Relaxed structures: I4/mmm WSi2(110) on P63/mmc MoTe2(0001)

4 cells of WSi2(110) on 7 of MoTe2(0001), with [1-1-1] along [5-4-10]; the film is strained by +4.2% and +3.5% in the plane and −1.0% along its normal. The learned potential PET-MAD placed the film on the substrate, for up to three pairs of terminations. DFT then relaxed up to 6 Å on each side of the interface, with the rest of the substrate held and the rest of the film rigid, and the same atoms of each slab alone.

The interface (28 Mo, 48 Si, 56 Te and 24 W atoms), relaxed in r2SCAN+rVV10:
156
Lattice="-1.7729 9.2123 0 -7.0916 -6.1415 0 0 0 53.76" pbc="T T F"
Te -7.097 -2.047 7.458
Te -3.551 -2.047 7.458
Te -5.324 1.024 7.458
Te -1.778 1.024 7.458
Te -7.097 4.094 7.458
Te -3.551 4.094 7.458
Te -1.778 7.165 7.458
Mo -7.099 -4.094 9.247
Mo -5.326 -1.023 9.247
Mo -1.78 -1.023 9.247
Mo -7.099 2.048 9.247
Mo -3.553 2.048 9.247
Mo -5.326 5.119 9.247
Mo -1.78 5.119 9.247
Te -7.098 -2.047 11.041
Te -3.552 -2.047 11.041
Te -5.325 1.023 11.041
Te -1.779 1.023 11.041
Te -7.098 4.094 11.041
Te -3.552 4.094 11.041
Te -1.779 7.165 11.041
Te -7.092 -4.094 14.519
Te -5.319 -1.024 14.519
Te -1.773 -1.024 14.519
Te -7.092 2.047 14.519
Te -3.546 2.047 14.519
Te -5.319 5.118 14.519
Te -1.773 5.118 14.519
Mo -7.092 -2.047 16.314
Mo -3.546 -2.047 16.314
Mo -5.319 1.024 16.314
Mo -1.773 1.024 16.314
Mo -7.092 4.094 16.314
Mo -3.546 4.094 16.314
Mo -1.773 7.165 16.314
Te -7.092 -4.094 18.11
Te -5.319 -1.024 18.11
Te -1.773 -1.024 18.11
Te -7.092 2.047 18.11
Te -3.546 2.047 18.11
Te -5.319 5.118 18.11
Te -1.773 5.118 18.11
Te -7.092 -2.047 21.639
Te -3.546 -2.047 21.639
Te -5.319 1.024 21.639
Te -1.773 1.024 21.639
Te -7.092 4.094 21.639
Te -3.546 4.094 21.639
Te -1.773 7.165 21.639
Mo -7.092 -4.094 23.434
Mo -5.319 -1.024 23.434
Mo -1.773 -1.024 23.434
Mo -7.092 2.047 23.434
Mo -3.546 2.047 23.434
Mo -5.319 5.118 23.434
Mo -1.773 5.118 23.434
Te -7.092 -2.047 25.23
Te -3.546 -2.047 25.23
Te -5.319 1.024 25.23
Te -1.773 1.024 25.23
Te -7.092 4.094 25.23
Te -3.546 4.094 25.23
Te -1.773 7.165 25.23
Te -1.769 -0.987 28.676
Te -7.061 2.114 28.723
Te -3.589 2.078 28.746
Te -5.303 5.119 28.732
Te -7.12 -4.016 28.789
Te -5.36 -1.03 28.787
Te -1.716 5.117 28.781
Mo -3.524 -2.036 30.484
Mo -1.818 1.048 30.508
Mo -7.128 4.159 30.542
Mo -1.749 7.214 30.467
Mo -5.336 1.023 30.553
Mo -3.514 4.133 30.552
Mo -7.086 -2.031 30.68
Te -1.757 -1.017 32.196
Te -7.115 2.126 32.266
Te -3.604 2.07 32.326
Te -5.287 5.144 32.289
Te -7.231 -4.145 32.434
Te -5.187 -1.074 32.423
Te -1.761 5.293 32.416
Si -1.765 -0.992 34.995
Si -6.189 0.55 35.131
Si -3.41 0.961 35.082
Si -7.923 2.467 35.099
Si -4.341 5.544 35.111
Si -5.214 -4.067 35.169
Si -7.021 -2.095 35.21
W -4.44 -1.54 35.176
W -0.767 1.54 35.184
Si -2.656 3.516 35.158
W -1.718 6.032 35.162
W -5.238 3.049 35.263
Si -7.04 -5.649 37.335
Si -3.49 -2.571 37.333
Si -7.938 -1.046 37.349
Si -5.259 -0.545 37.325
Si -4.379 2.012 37.349
Si -1.7 2.515 37.346
Si -2.596 7.12 37.319
W -6.135 -3.106 37.403
W -2.601 -0.03 37.379
W -7.056 1.484 37.392
Si -6.139 4.039 37.36
W -3.473 4.578 37.395
Si -5.269 -4.115 39.609
Si -7.023 -2.091 39.606
W -4.375 -1.567 39.608
Si -1.725 -1.044 39.598
Si -6.158 0.493 39.599
Si -3.475 0.97 39.594
W -0.828 1.503 39.609
Si -7.916 2.512 39.604
W -5.262 3.034 39.608
Si -2.613 3.559 39.604
Si -4.365 5.589 39.601
W -1.718 6.11 39.61
Si -7.05 -5.646 41.844
W -6.147 -3.105 41.843
Si -3.504 -2.575 41.844
Si -7.936 -1.04 41.844
Si -5.247 -0.564 41.844
W -2.601 -0.034 41.843
W -7.034 1.501 41.843
Si -4.391 2.031 41.844
Si -1.702 2.507 41.844
Si -6.134 4.043 41.844
W -3.488 4.572 41.843
Si -2.588 7.113 41.844
W -4.372 -1.568 44.031
W -0.827 1.503 44.031
W -5.259 3.038 44.031
W -1.713 6.109 44.031
Si -5.272 -4.114 44.09
Si -7.022 -2.094 44.092
Si -1.727 -1.043 44.09
Si -6.159 0.492 44.09
Si -3.476 0.977 44.092
Si -7.909 2.512 44.092
Si -2.613 3.563 44.09
Si -4.363 5.583 44.092
W -6.142 -3.104 46.186
W -2.596 -0.033 46.186
W -7.028 1.502 46.186
W -3.482 4.573 46.186
Si -7.055 -5.635 46.313
Si -3.509 -2.565 46.313
Si -7.942 -1.029 46.313
Si -5.236 -0.568 46.312
Si -4.396 2.041 46.313
Si -1.691 2.503 46.312
Si -6.123 4.038 46.312
Si -2.577 7.109 46.312

The strained slab of I4/mmm WSi2(110) alone (48 Si and 24 W atoms), relaxed in r2SCAN+rVV10:
72
Lattice="-1.7729 9.2123 0 -7.0916 -6.1415 0 0 0 25.6" pbc="T T F"
Si -5.312 -4.04 7.162
Si -6.998 -2.143 7.162
Si -1.766 -0.969 7.162
Si -6.199 0.566 7.162
Si -3.452 0.928 7.162
Si -7.885 2.463 7.161
Si -2.653 3.637 7.162
Si -4.339 5.534 7.161
W -4.382 -1.556 7.323
W -0.836 1.514 7.323
W -5.268 3.05 7.323
W -1.723 6.121 7.324
Si -7.05 -5.636 9.408
Si -3.504 -2.565 9.408
Si -7.936 -1.03 9.408
Si -5.26 -0.547 9.408
Si -4.391 2.041 9.408
Si -1.715 2.524 9.408
Si -6.147 4.059 9.408
Si -2.601 7.13 9.408
W -6.155 -3.091 9.464
W -2.609 -0.021 9.464
W -7.041 1.515 9.464
W -3.496 4.585 9.464
Si -5.275 -4.108 11.671
Si -7.036 -2.075 11.671
W -4.382 -1.556 11.679
Si -1.729 -1.037 11.671
Si -6.161 0.498 11.671
Si -3.49 0.995 11.671
W -0.837 1.515 11.679
Si -7.922 2.531 11.671
W -5.269 3.05 11.679
Si -2.615 3.569 11.671
Si -4.376 5.602 11.671
W -1.723 6.121 11.679
Si -7.058 -5.633 13.914
W -6.155 -3.092 13.913
Si -3.512 -2.562 13.914
Si -7.944 -1.027 13.914
Si -5.255 -0.551 13.913
W -2.609 -0.021 13.913
W -7.041 1.514 13.913
Si -4.398 2.044 13.914
Si -1.709 2.52 13.913
Si -6.142 4.056 13.913
W -3.495 4.585 13.913
Si -2.596 7.126 13.913
W -4.38 -1.555 16.101
W -0.834 1.516 16.101
W -5.266 3.051 16.101
W -1.721 6.122 16.101
Si -5.28 -4.101 16.16
Si -7.03 -2.081 16.162
Si -1.734 -1.03 16.16
Si -6.167 0.505 16.16
Si -3.484 0.99 16.162
Si -7.916 2.525 16.162
Si -2.621 3.576 16.16
Si -4.371 5.596 16.162
W -6.149 -3.091 18.256
W -2.604 -0.021 18.256
W -7.036 1.515 18.256
W -3.49 4.586 18.256
Si -7.063 -5.623 18.383
Si -3.517 -2.552 18.383
Si -7.949 -1.017 18.383
Si -5.244 -0.555 18.382
Si -4.404 2.054 18.383
Si -1.698 2.516 18.382
Si -6.131 4.051 18.382
Si -2.585 7.122 18.382
